Relaxed structures from a DFT study of the I2 stacking fault on (0001) in a random wurtzite Zn0.917Mg0.083O alloy

They can include metastable forms and reference structures, such as a clean host or a free molecule. Learned potentials proposed many of the starting structures, and made any amorphous part.

The alloy (Mg6O72Zn66), relaxed in r2SCAN:
144
Lattice="9.7113 -5.6068 0 0 11.2137 0 0 1.8689 15.6466" pbc="T T T"
Zn 6.475 -1.861 0.304
Zn 1.609 0.933 0.305
Zn 4.853 0.928 0.308
Zn 8.105 0.933 0.326
Zn 0.004 3.74 0.313
Zn 3.236 3.736 0.311
Zn 9.709 3.745 0.308
Zn 6.471 3.75 0.313
Zn 1.632 6.54 0.313
Zn 4.844 6.544 0.306
Zn 8.087 6.548 0.308
Mg 3.235 9.344 0.308
O 6.471 -1.865 2.283
O 1.614 0.932 2.282
O 4.856 0.937 2.286
O 8.086 0.939 2.304
O 0.005 3.738 2.289
O 3.237 3.739 2.287
O 6.472 3.738 2.288
O 9.71 3.739 2.286
O 1.624 6.54 2.29
O 4.853 6.548 2.282
O 8.091 6.545 2.284
O 3.234 9.346 2.272
Zn 4.844 -0.933 2.915
Zn 8.096 -0.94 2.916
Zn 0 1.867 2.916
Zn 3.232 1.863 2.909
Mg 6.463 1.875 2.902
Zn 1.622 4.672 2.929
Zn 4.857 4.681 2.91
Zn 8.088 4.678 2.912
Zn 0.008 7.475 2.916
Zn 3.239 7.485 2.922
Zn 6.473 7.48 2.912
Zn 1.62 10.277 2.919
O 4.86 -0.931 4.891
O 8.091 -0.928 4.893
O 0 1.863 4.891
O 3.238 1.867 4.887
O 6.484 1.863 4.87
O 9.705 1.868 4.894
O 1.616 4.675 4.907
O 4.856 4.672 4.888
O 8.092 4.667 4.89
O 3.243 7.481 4.894
O 6.475 7.472 4.889
O 1.623 10.281 4.892
Zn 6.478 -1.875 5.515
Zn 9.698 -1.878 5.519
Zn 1.621 0.935 5.526
Zn 4.864 0.945 5.517
Mg 8.091 0.936 5.514
Zn 3.242 3.734 5.522
Zn 6.47 3.725 5.515
Zn 4.857 6.538 5.523
Zn 8.092 6.534 5.521
Zn 1.62 6.558 5.522
Zn 0.007 9.346 5.519
Zn 3.243 9.351 5.524
O 6.473 -1.871 7.495
O 1.619 0.937 7.501
O 4.861 0.933 7.495
O 8.096 0.934 7.481
O 0.003 3.742 7.497
O 3.233 3.738 7.498
O 6.476 3.731 7.493
O 1.618 6.538 7.498
O 4.854 6.537 7.498
O 8.092 6.538 7.496
O 0.003 9.349 7.497
O 3.24 9.347 7.498
Zn 9.706 -3.73 8.126
Zn 4.858 -0.934 8.131
Zn 8.091 -0.934 8.124
Zn 3.245 1.869 8.127
Zn 6.483 1.862 8.133
Mg 1.619 4.673 8.11
Zn 4.857 4.663 8.123
Zn 8.088 4.668 8.129
Zn -0.001 7.478 8.125
Zn 3.233 7.479 8.125
Zn 6.473 7.473 8.126
Zn 1.625 10.28 8.136
O 4.856 -0.937 10.112
O 8.093 -0.933 10.106
O 0.002 1.859 10.11
O 3.236 1.869 10.111
O 6.472 1.867 10.111
O 9.708 1.87 10.107
O 1.617 4.675 10.083
O 4.853 4.67 10.106
O 8.102 4.675 10.11
O 3.238 7.475 10.108
O 6.479 7.471 10.107
O 1.614 10.283 10.116
Zn 8.1 -2.802 10.733
Zn 3.238 0.001 10.749
Zn 6.474 -0.002 10.744
Zn 1.613 2.814 10.735
Zn 4.854 2.803 10.744
Zn 8.087 2.806 10.74
Zn 0.005 5.605 10.739
Zn 3.231 5.604 10.74
Zn 6.474 5.597 10.736
Zn 1.617 8.409 10.738
Zn 4.863 8.403 10.741
Mg 0.001 11.213 10.744
O 8.094 -2.808 12.717
O 3.236 -0.013 12.737
O 6.474 -0.002 12.724
O 9.708 -0.002 12.718
O 1.617 2.806 12.718
O 4.858 2.807 12.726
O 8.091 2.804 12.724
O 3.235 5.608 12.72
O 6.478 5.602 12.721
O 1.623 8.413 12.722
O 4.849 8.41 12.722
O 0.002 11.211 12.711
Zn 6.475 -1.878 13.345
Zn 9.709 -1.869 13.35
Zn 1.611 6.544 13.346
Zn 4.862 6.539 13.343
Zn 1.614 0.939 13.355
Zn 4.855 0.939 13.351
Zn 8.091 0.935 13.353
Zn 3.235 3.74 13.351
Zn 6.477 3.737 13.366
Zn 8.099 6.536 13.354
Zn 0 9.342 13.356
Mg 3.237 9.333 13.354
O 6.468 -1.866 15.324
O 9.707 -1.865 15.325
O 1.623 0.932 15.33
O 4.847 0.93 15.329
O 8.097 0.938 15.33
O 3.234 3.736 15.327
O 6.479 3.74 15.345
O 1.619 6.542 15.324
O 4.852 6.543 15.322
O 8.091 6.547 15.327
O 0.006 9.346 15.333
O 3.235 9.357 15.317

The alloy (Mg6O72Zn66), relaxed in r2SCAN:
144
Lattice="9.7113 -5.6068 0 0 11.2137 0 1.6186 -0.9345 15.6466" pbc="T T T"
Zn 8.087 -4.665 0.308
Zn 6.475 -1.861 0.304
Zn 9.715 -1.867 0.313
Zn 1.609 0.933 0.304
Zn 4.853 0.928 0.308
Zn 8.106 0.933 0.327
Zn 3.236 3.736 0.31
Zn 9.709 3.745 0.309
Zn 6.472 3.75 0.313
Zn 1.632 6.539 0.314
Zn 4.844 6.544 0.306
Mg 3.235 9.343 0.307
O 8.091 -4.668 2.283
O 6.471 -1.865 2.283
O 9.717 -1.869 2.289
O 1.614 0.932 2.282
O 4.856 0.936 2.286
O 8.086 0.939 2.304
O 3.237 3.739 2.287
O 6.472 3.737 2.288
O 9.71 3.739 2.287
O 1.624 6.54 2.29
O 4.853 6.548 2.282
O 3.234 9.345 2.272
Zn 6.473 -3.734 2.912
Zn 9.711 -3.739 2.915
Zn 4.844 -0.934 2.915
Zn 8.096 -0.94 2.916
Zn 3.232 1.864 2.907
Mg 6.464 1.875 2.903
Zn 9.719 1.868 2.917
Zn 1.622 4.673 2.93
Zn 4.858 4.682 2.91
Zn 8.088 4.678 2.912
Zn 3.238 7.485 2.923
Zn 1.621 10.276 2.919
O 9.71 -3.744 4.89
O 1.624 -0.933 4.892
O 4.859 -0.932 4.892
O 8.09 -0.928 4.894
O 3.238 1.868 4.887
O 6.484 1.863 4.87
O 9.706 1.867 4.894
O 1.616 4.676 4.908
O 4.857 4.672 4.888
O 8.093 4.667 4.89
O 3.242 7.481 4.895
O 6.475 7.472 4.888
Zn 3.243 -1.864 5.527
Zn 6.478 -1.875 5.516
Zn 9.698 -1.878 5.52
Zn 1.621 0.936 5.521
Zn 4.864 0.944 5.516
Mg 8.091 0.936 5.514
Zn 3.243 3.735 5.521
Zn 6.471 3.725 5.515
Zn 9.718 3.737 5.517
Zn 4.858 6.539 5.523
Zn 8.09 6.534 5.52
Zn 1.62 6.559 5.525
O 3.237 -1.867 7.501
O 6.472 -1.872 7.495
O 9.714 -1.865 7.497
O 1.619 0.94 7.497
O 4.861 0.933 7.494
O 8.095 0.931 7.481
O 3.234 3.741 7.496
O 6.478 3.731 7.492
O 9.714 3.738 7.495
O 1.619 6.539 7.502
O 4.855 6.538 7.498
O 8.089 6.539 7.496
Zn 9.704 -3.734 8.122
Zn 1.618 -0.925 8.13
Zn 4.857 -0.935 8.13
Zn 8.09 -0.936 8.127
Zn 3.246 1.872 8.121
Zn 6.483 1.862 8.132
Zn 9.707 1.866 8.13
Mg 1.618 4.673 8.11
Zn 4.86 4.664 8.123
Zn 8.094 4.669 8.124
Zn 3.239 7.476 8.133
Zn 6.471 7.474 8.131
O 9.711 -3.736 10.105
O 4.855 -0.935 10.112
O 8.091 -0.935 10.109
O 3.236 1.873 10.105
O 6.474 1.867 10.11
O 9.721 1.87 10.112
O 1.616 4.674 10.084
O 4.857 4.672 10.106
O 8.098 4.666 10.106
O 3.232 7.479 10.115
O 6.473 7.473 10.112
O 1.62 10.269 10.111
Zn 9.718 -5.604 10.732
Zn 8.092 -2.805 10.742
Zn 3.232 0.006 10.734
Zn 6.474 -0.001 10.746
Zn 9.711 -0.002 10.74
Zn 1.616 2.813 10.737
Zn 4.855 2.804 10.74
Zn 8.097 2.794 10.738
Zn 3.23 5.602 10.738
Zn 6.482 5.599 10.74
Mg 1.62 8.409 10.745
Zn 4.855 8.409 10.749
O 8.091 -2.805 12.723
O 3.236 0.002 12.719
O 6.477 0.004 12.727
O 9.711 0 12.723
O 1.614 2.804 12.717
O 4.855 2.806 12.721
O 8.098 2.798 12.723
O 3.24 5.609 12.72
O 6.467 5.607 12.721
O 9.713 5.603 12.717
O 1.62 8.407 12.713
O 4.854 8.397 12.737
Zn 1.616 0.936 13.348
Zn 3.229 3.739 13.346
Zn 6.482 3.736 13.344
Zn 8.093 6.532 13.344
Zn 3.233 -1.865 13.356
Zn 6.473 -1.864 13.351
Zn 9.708 -1.869 13.354
Zn 4.854 0.937 13.351
Zn 8.096 0.933 13.366
Zn 9.718 3.734 13.354
Zn 1.619 6.538 13.357
Mg 4.854 6.529 13.353
O 8.087 -4.669 15.323
O 3.242 -1.872 15.331
O 6.466 -1.874 15.329
O 9.715 -1.866 15.33
O 1.614 0.939 15.324
O 4.853 0.932 15.327
O 8.098 0.936 15.345
O 3.238 3.738 15.324
O 6.471 3.739 15.323
O 9.71 3.743 15.327
O 1.624 6.542 15.333
O 4.853 6.553 15.316

The alloy (Mg6O72Zn66), relaxed in r2SCAN:
144
Lattice="9.7113 -5.6068 0 0 11.2137 0 -1.6186 -0.9345 15.6467" pbc="T T T"
Zn 8.086 -4.666 0.308
Mg 3.235 -1.87 0.308
Zn 6.474 -1.861 0.304
Zn 1.609 0.933 0.304
Zn 4.853 0.928 0.308
Zn 8.105 0.933 0.326
Zn 0.003 3.74 0.313
Zn 3.236 3.736 0.31
Zn 6.472 3.75 0.314
Zn 1.632 6.539 0.314
Zn 4.844 6.544 0.307
Zn -0.002 9.352 0.308
O 8.091 -4.668 2.283
O 3.234 -1.868 2.272
O 6.471 -1.865 2.283
O 1.614 0.932 2.282
O 4.856 0.937 2.285
O 8.086 0.939 2.304
O 0.005 3.738 2.289
O 3.237 3.739 2.287
O 6.472 3.737 2.288
O 1.624 6.539 2.29
O 4.853 6.548 2.283
O -0.002 9.346 2.286
Zn 6.473 -3.733 2.912
Zn 1.62 -0.937 2.919
Zn 4.844 -0.933 2.915
Zn 8.096 -0.939 2.916
Zn 0 1.868 2.915
Zn 3.232 1.864 2.908
Mg 6.464 1.875 2.903
Zn 1.622 4.672 2.929
Zn 4.858 4.681 2.911
Zn 8.089 4.678 2.912
Zn 0.008 7.475 2.917
Zn 3.238 7.485 2.922
O 6.474 -3.741 4.888
O 1.622 -0.933 4.892
O 4.859 -0.931 4.891
O 8.091 -0.927 4.894
O -0.001 1.863 4.89
O 3.238 1.868 4.887
O 6.485 1.863 4.871
O 1.616 4.674 4.907
O 4.858 4.672 4.889
O 8.093 4.667 4.89
O -0.006 7.474 4.894
O 3.242 7.481 4.895
Zn 8.091 -4.679 5.518
Zn 3.242 -1.863 5.525
Zn 6.478 -1.874 5.515
Zn 1.621 0.935 5.523
Zn 4.865 0.945 5.515
Mg 8.091 0.937 5.517
Zn -0.013 3.729 5.52
Zn 3.243 3.734 5.521
Zn 6.471 3.725 5.517
Zn 4.857 6.539 5.524
Zn 1.62 6.558 5.522
Zn 0.006 9.344 5.519
O 8.089 -4.672 7.494
O 3.236 -1.867 7.5
O 6.473 -1.869 7.493
O 1.618 0.937 7.499
O 4.861 0.934 7.493
O 8.098 0.935 7.484
O 0.004 3.742 7.497
O 3.235 3.738 7.497
O 6.48 3.731 7.494
O 1.62 6.536 7.499
O 4.853 6.538 7.499
O 0.001 9.345 7.497
Zn 6.47 -3.737 8.125
Zn 1.617 -0.932 8.131
Zn 4.856 -0.934 8.127
Zn 8.092 -0.933 8.125
Zn -0.006 1.873 8.122
Zn 3.244 1.869 8.123
Zn 6.481 1.86 8.136
Mg 1.621 4.671 8.112
Zn 4.86 4.662 8.121
Zn 8.093 4.676 8.129
Zn 0.007 7.474 8.135
Zn 3.232 7.478 8.128
O 6.473 -3.737 10.106
O 1.617 -0.936 10.113
O 4.853 -0.935 10.109
O 8.091 -0.932 10.107
O -0.001 1.873 10.105
O 3.235 1.868 10.107
O 6.485 1.871 10.114
O 1.62 4.672 10.085
O 4.86 4.666 10.105
O 8.094 4.661 10.109
O -0.004 7.478 10.116
O 3.235 7.472 10.112
Zn 4.853 -2.805 10.742
Zn 8.09 -2.801 10.738
Zn -0.006 0.005 10.734
Zn 3.235 0.001 10.743
Zn 6.468 0.001 10.741
Zn 1.618 2.811 10.74
Zn 4.857 2.794 10.737
Mg 8.096 2.802 10.746
Zn 0.006 5.602 10.74
Zn 3.24 5.596 10.741
Zn 6.479 5.607 10.732
Zn 1.619 8.41 10.75
O 4.854 -2.805 12.723
O 8.088 -2.804 12.718
O -0.001 0.002 12.719
O 3.239 0.005 12.725
O 6.473 0 12.724
O 1.618 2.807 12.72
O 4.861 2.798 12.722
O 8.095 2.8 12.713
O 0.006 5.609 12.722
O 3.23 5.606 12.721
O 6.475 5.602 12.716
O 1.617 8.397 12.737
Zn 8.09 -4.672 13.349
Zn 1.616 0.938 13.35
Zn -0.008 3.739 13.346
Zn 3.245 3.736 13.345
Zn 4.856 6.533 13.344
Zn 3.236 -1.863 13.351
Zn 6.472 -1.869 13.353
Zn 4.858 0.934 13.366
Zn 8.094 0.93 13.356
Zn 6.481 3.734 13.354
Mg 1.619 6.53 13.355
Zn -0.004 9.349 13.356
O 8.088 -4.669 15.324
O 3.228 -1.873 15.329
O 6.478 -1.866 15.33
O 1.615 0.933 15.326
O 4.86 0.936 15.345
O 8.099 0.935 15.333
O 0.001 3.738 15.324
O 3.233 3.739 15.324
O 6.473 3.743 15.327
O 4.85 6.544 15.323
O 1.617 6.553 15.317
O 0.005 9.342 15.331

The alloy (Mg6O72Zn66), relaxed in r2SCAN:
144
Lattice="9.7113 -5.6068 0 0 11.2137 0 1.6186 0.9345 15.647" pbc="T T T"
Zn 6.474 -1.86 0.305
Zn 9.716 -1.867 0.311
Zn 1.61 0.929 0.302
Zn 4.854 0.926 0.306
Zn 8.107 0.934 0.326
Zn 3.236 3.735 0.311
Zn 9.71 3.746 0.306
Zn 6.471 3.752 0.312
Zn 1.632 6.542 0.31
Zn 4.842 6.546 0.304
Zn 8.086 6.547 0.305
Mg 3.234 9.344 0.323
O 6.472 -1.864 2.284
O 9.717 -1.869 2.287
O 1.614 0.93 2.281
O 4.857 0.937 2.284
O 8.088 0.94 2.304
O 3.237 3.739 2.288
O 6.472 3.738 2.287
O 9.71 3.739 2.285
O 1.624 6.541 2.287
O 4.852 6.549 2.28
O 8.091 6.545 2.282
O 3.233 9.346 2.283
Zn 9.711 -3.74 2.913
Zn 4.846 -0.932 2.917
Zn 8.098 -0.939 2.914
Zn 3.232 1.863 2.906
Mg 6.464 1.875 2.901
Zn 9.72 1.869 2.918
Zn 1.622 4.673 2.927
Zn 4.858 4.682 2.909
Zn 8.089 4.677 2.912
Zn 3.238 7.482 2.925
Zn 6.473 7.48 2.91
Zn 1.617 10.278 2.924
O 9.71 -3.744 4.889
O 4.86 -0.931 4.892
O 8.092 -0.928 4.892
O 3.238 1.868 4.885
O 6.485 1.863 4.869
O 9.706 1.869 4.896
O 1.616 4.675 4.905
O 4.857 4.672 4.887
O 8.094 4.666 4.891
O 3.242 7.48 4.896
O 6.474 7.471 4.886
O 1.62 10.28 4.897
Zn 6.479 -1.875 5.513
Zn 9.698 -1.878 5.519
Zn 1.621 0.937 5.523
Zn 4.865 0.946 5.515
Mg 8.091 0.936 5.514
Zn 3.242 3.734 5.519
Zn 6.471 3.725 5.514
Zn 9.716 3.737 5.527
Zn 4.858 6.538 5.524
Zn 8.091 6.534 5.518
Zn 1.619 6.557 5.523
Zn 3.243 9.351 5.524
O 6.474 -1.871 7.492
O 9.716 -1.866 7.497
O 1.62 0.941 7.498
O 4.864 0.934 7.492
O 8.096 0.931 7.48
O 3.233 3.739 7.495
O 6.476 3.731 7.491
O 9.711 3.739 7.508
O 1.619 6.534 7.5
O 4.852 6.538 7.498
O 8.088 6.541 7.494
O 3.239 9.348 7.498
Zn 9.703 -3.735 8.121
Zn 4.859 -0.934 8.126
Zn 8.092 -0.937 8.123
Zn 3.248 1.87 8.12
Zn 6.486 1.862 8.132
Zn 9.711 1.861 8.129
Mg 1.62 4.67 8.111
Zn 4.858 4.663 8.119
Zn 8.084 4.676 8.128
Zn 3.231 7.48 8.125
Zn 6.469 7.476 8.126
Zn 1.624 10.287 8.129
O 9.709 -3.739 10.1
O 4.858 -0.935 10.101
O 8.096 -0.936 10.1
O 3.241 1.868 10.098
O 6.478 1.867 10.105
O 9.713 1.872 10.105
O 1.62 4.669 10.08
O 4.854 4.667 10.097
O 8.095 4.669 10.104
O 3.234 7.477 10.102
O 6.469 7.478 10.101
O 1.611 10.276 10.104
Zn 6.479 -1.866 10.736
Zn 9.719 -1.869 10.732
Zn 1.623 0.933 10.724
Zn 4.858 0.934 10.735
Zn 8.1 0.93 10.734
Zn 3.231 3.738 10.732
Zn 6.473 3.741 10.732
Mg 9.709 3.736 10.722
Zn 1.615 6.53 10.731
Zn 4.852 6.534 10.729
Zn 8.086 6.54 10.727
Zn 3.233 9.352 10.732
O 6.463 -1.874 12.716
O 9.712 -1.865 12.712
O 1.614 0.935 12.708
O 4.855 0.928 12.715
O 8.097 0.937 12.718
O 3.238 3.733 12.711
O 6.478 3.73 12.716
O 9.71 3.738 12.695
O 1.622 6.543 12.714
O 4.856 6.542 12.709
O 8.089 6.543 12.711
O 3.244 9.339 12.715
Zn 8.091 -2.798 13.339
Zn 3.226 -0.003 13.343
Zn 6.484 -0.002 13.345
Zn 9.717 0.003 13.35
Zn 1.616 2.802 13.343
Zn 4.857 2.797 13.345
Zn 3.242 5.602 13.34
Zn 6.47 5.601 13.338
Zn 9.707 5.602 13.344
Zn 1.614 8.419 13.346
Mg 4.853 8.399 13.343
Zn 8.102 2.806 13.362
O 8.087 -2.799 15.323
O 3.245 -0.006 15.327
O 6.462 -0.008 15.329
O 9.715 0.003 15.331
O 1.615 2.806 15.324
O 4.853 2.801 15.327
O 8.098 2.805 15.344
O 3.239 5.608 15.324
O 6.47 5.61 15.323
O 9.71 5.611 15.323
O 1.624 8.412 15.329
O 4.853 8.428 15.311

The alloy (Mg6O72Zn66), relaxed in r2SCAN:
144
Lattice="9.7113 -5.6068 0 0 11.2137 0 -1.6186 0.9345 15.6475" pbc="T T T"
Zn 8.087 -4.666 0.305
Zn 6.475 -1.86 0.304
Zn 1.61 0.927 0.3
Zn 4.855 0.926 0.306
Zn 8.109 0.935 0.323
Zn 0.005 3.739 0.311
Zn 3.237 3.733 0.311
Zn 6.473 3.751 0.311
Zn 1.632 6.54 0.313
Zn 4.843 6.545 0.305
Mg 3.235 9.344 0.325
Zn -0.001 9.353 0.306
O 8.091 -4.669 2.282
O 6.471 -1.864 2.283
O 1.614 0.929 2.279
O 4.857 0.936 2.284
O 8.088 0.94 2.302
O 0.006 3.737 2.287
O 3.237 3.738 2.288
O 6.472 3.738 2.286
O 1.624 6.54 2.289
O 4.852 6.548 2.281
O -0.001 9.346 2.284
O 3.233 9.346 2.284
Zn 6.473 -3.733 2.91
Zn 4.847 -0.932 2.918
Zn 8.098 -0.939 2.914
Zn 0 1.867 2.912
Zn 3.232 1.862 2.905
Mg 6.465 1.875 2.9
Zn 1.622 4.672 2.927
Zn 4.858 4.682 2.908
Zn 8.089 4.677 2.911
Zn 0.008 7.476 2.918
Zn 3.238 7.482 2.926
Zn 1.617 10.278 2.924
O 1.62 -0.933 4.897
O 4.86 -0.93 4.893
O 8.092 -0.928 4.892
O -0.001 1.863 4.888
O 3.238 1.868 4.884
O 6.485 1.863 4.868
O 1.615 4.675 4.905
O 4.857 4.673 4.886
O 8.093 4.667 4.89
O -0.006 7.476 4.896
O 3.241 7.48 4.897
O 6.473 7.472 4.886
Zn 3.243 -1.863 5.524
Zn 6.479 -1.874 5.513
Zn 1.621 0.937 5.523
Zn 4.865 0.946 5.515
Mg 8.091 0.936 5.514
Zn -0.013 3.728 5.519
Zn 3.242 3.734 5.519
Zn 6.47 3.725 5.513
Zn 4.857 6.538 5.524
Zn 8.09 6.535 5.517
Zn 1.619 6.557 5.523
Zn 0.005 9.344 5.527
O 3.239 -1.865 7.498
O 6.473 -1.87 7.492
O 1.62 0.94 7.498
O 4.863 0.936 7.492
O 8.095 0.931 7.481
O 0.003 3.74 7.497
O 3.233 3.739 7.495
O 6.473 3.732 7.49
O 1.618 6.534 7.5
O 4.851 6.539 7.499
O 8.087 6.542 7.492
O -0.001 9.347 7.508
Zn 1.624 -0.926 8.13
Zn 4.859 -0.932 8.125
Zn 8.092 -0.937 8.123
Zn -0.007 1.87 8.121
Zn 3.248 1.871 8.122
Zn 6.485 1.864 8.132
Mg 1.619 4.669 8.111
Zn 4.856 4.664 8.121
Zn 8.082 4.676 8.125
Zn -0.001 7.468 8.129
Zn 3.23 7.481 8.125
Zn 6.468 7.477 8.124
O 6.469 -3.734 10.1
O 4.859 -0.93 10.101
O 8.096 -0.937 10.1
O -0.001 1.864 10.099
O 3.24 1.869 10.1
O 6.479 1.871 10.106
O 1.619 4.664 10.08
O 4.85 4.673 10.1
O 8.089 4.672 10.1
O 0.001 7.48 10.104
O 3.23 7.478 10.102
O 1.612 10.274 10.104
Zn 3.241 -1.86 10.732
Zn 6.476 -1.867 10.733
Zn 1.624 0.93 10.728
Zn 4.859 0.939 10.736
Zn 8.1 0.93 10.732
Zn 0.007 3.734 10.731
Zn 3.231 3.738 10.737
Zn 6.468 3.745 10.732
Zn 1.613 6.523 10.731
Zn 4.849 6.544 10.729
Zn 8.085 6.541 10.725
Mg -0.01 9.348 10.716
O 6.475 -1.865 12.713
O 1.618 0.927 12.712
O 4.86 0.937 12.718
O 8.098 0.937 12.715
O 0.002 3.732 12.711
O 3.239 3.73 12.717
O 6.475 3.738 12.716
O 1.619 6.542 12.711
O 4.851 6.543 12.711
O 8.091 6.54 12.709
O 0.014 9.335 12.69
O 3.225 9.339 12.715
Zn 4.853 -2.797 13.339
Zn 8.092 -2.805 13.342
Zn 3.245 -0.003 13.345
Zn 6.481 0.004 13.349
Zn 1.619 2.793 13.346
Zn 8.104 2.813 13.345
Zn 0.005 5.6 13.342
Zn 3.233 5.601 13.34
Zn 6.47 5.61 13.343
Mg 1.616 8.4 13.35
Zn -0.009 11.2 13.342
Zn 4.861 2.803 13.36
O 4.85 -2.799 15.324
O 8.09 -2.801 15.323
O 3.226 -0.008 15.329
O 6.479 0.004 15.33
O 1.616 2.8 15.327
O 4.862 2.805 15.344
O 8.101 2.806 15.328
O 0.003 5.607 15.325
O 3.233 5.609 15.324
O 6.473 5.612 15.324
O 1.616 8.427 15.316
O 0.009 11.205 15.325

The alloy (Mg6O72Zn66), relaxed in r2SCAN:
144
Lattice="9.7113 -5.6068 0 0 11.2137 0 0 -1.8689 15.6469" pbc="T T T"
Zn 8.086 -4.665 0.307
Mg 3.233 -1.869 0.323
Zn 6.474 -1.859 0.304
Zn 1.609 0.929 0.302
Zn 4.853 0.926 0.306
Zn 8.107 0.934 0.325
Zn 0.005 3.739 0.31
Zn 3.237 3.735 0.311
Zn 9.709 3.746 0.307
Zn 6.472 3.752 0.311
Zn 1.633 6.541 0.311
Zn 4.842 6.546 0.304
O 8.091 -4.669 2.282
O 3.232 -1.868 2.283
O 6.471 -1.864 2.283
O 1.614 0.93 2.281
O 4.856 0.936 2.284
O 8.087 0.94 2.303
O 0.006 3.737 2.286
O 3.238 3.738 2.287
O 6.472 3.738 2.286
O 9.71 3.739 2.285
O 1.624 6.54 2.288
O 4.852 6.548 2.28
Zn 6.473 -3.733 2.91
Zn 1.617 -0.936 2.924
Zn 4.846 -0.932 2.917
Zn 8.098 -0.94 2.914
Zn 0 1.867 2.913
Zn 3.232 1.863 2.906
Mg 6.464 1.875 2.9
Zn 1.622 4.672 2.927
Zn 4.858 4.682 2.908
Zn 8.089 4.677 2.912
Zn 0.008 7.476 2.918
Zn 3.238 7.482 2.925
O 6.474 -3.742 4.886
O 1.621 -0.933 4.897
O 4.86 -0.931 4.892
O 8.092 -0.928 4.892
O -0.001 1.863 4.889
O 3.238 1.868 4.885
O 6.485 1.863 4.868
O 9.706 1.869 4.896
O 1.616 4.674 4.905
O 4.857 4.673 4.887
O 8.094 4.667 4.891
O 3.242 7.48 4.896
Zn 8.091 -4.679 5.517
Zn 3.243 -1.863 5.524
Zn 6.479 -1.875 5.514
Zn 9.698 -1.878 5.52
Zn 1.621 0.937 5.523
Zn 4.866 0.946 5.515
Mg 8.091 0.936 5.514
Zn 3.243 3.735 5.519
Zn 6.47 3.725 5.514
Zn 4.858 6.538 5.524
Zn 1.619 6.556 5.523
Zn 0.005 9.344 5.527
O 8.089 -4.672 7.493
O 3.24 -1.866 7.498
O 6.474 -1.87 7.492
O 1.62 0.94 7.498
O 4.864 0.934 7.492
O 8.095 0.93 7.48
O 0.004 3.74 7.498
O 3.233 3.739 7.495
O 6.475 3.732 7.491
O 1.618 6.534 7.5
O 4.852 6.539 7.498
O 0 9.346 7.508
Zn 6.47 -3.737 8.125
Zn 9.705 -3.735 8.122
Zn 1.626 -0.927 8.128
Zn 4.86 -0.934 8.125
Zn 8.092 -0.937 8.125
Zn 3.249 1.87 8.119
Zn 6.485 1.863 8.132
Mg 1.62 4.669 8.113
Zn 4.857 4.664 8.121
Zn 8.084 4.676 8.126
Zn -0.001 7.467 8.128
Zn 3.231 7.479 8.125
O 6.473 -3.735 10.1
O 1.614 -0.94 10.103
O 4.859 -0.935 10.101
O 8.096 -0.938 10.102
O 0.002 1.867 10.1
O 3.243 1.866 10.098
O 6.477 1.87 10.106
O 9.709 1.872 10.104
O 1.62 4.669 10.081
O 4.851 4.674 10.099
O 8.095 4.671 10.102
O 3.231 7.474 10.102
Zn 8.089 -4.673 10.727
Zn 3.238 -1.867 10.73
Zn 6.477 -1.868 10.737
Zn 1.625 0.93 10.724
Zn 4.86 0.933 10.736
Zn 8.097 0.929 10.734
Zn 0.008 3.737 10.735
Zn 3.231 3.733 10.733
Zn 6.47 3.746 10.728
Mg 9.709 3.737 10.716
Zn 1.608 6.531 10.734
Zn 4.856 6.546 10.733
O 8.094 -4.67 12.711
O 3.235 -1.876 12.713
O 6.478 -1.867 12.718
O 1.619 0.928 12.708
O 4.858 0.927 12.717
O 8.091 0.936 12.718
O 0.005 3.74 12.714
O 3.237 3.74 12.711
O 6.471 3.74 12.712
O 9.707 3.738 12.688
O 1.626 6.535 12.716
O 4.844 6.536 12.714
Zn 9.709 -5.613 13.343
Zn 4.863 -2.806 13.343
Zn 8.099 -2.802 13.347
Zn 3.236 -0.007 13.345
Zn 1.624 2.794 13.34
Zn 4.852 2.797 13.338
Zn 8.094 2.81 13.344
Zn 0.001 5.612 13.347
Mg 3.235 5.597 13.344
Zn 6.472 5.614 13.339
Zn 1.602 8.41 13.344
Zn 6.478 0 13.361
O 9.708 -5.604 15.322
O 4.843 -2.811 15.327
O 8.097 -2.8 15.329
O 3.234 -0.003 15.326
O 6.479 0.002 15.345
O 1.621 2.804 15.324
O 4.852 2.807 15.323
O 8.092 2.81 15.324
O 0.006 5.609 15.331
O 3.235 5.624 15.312
O 6.468 5.612 15.323
O 1.625 8.404 15.326
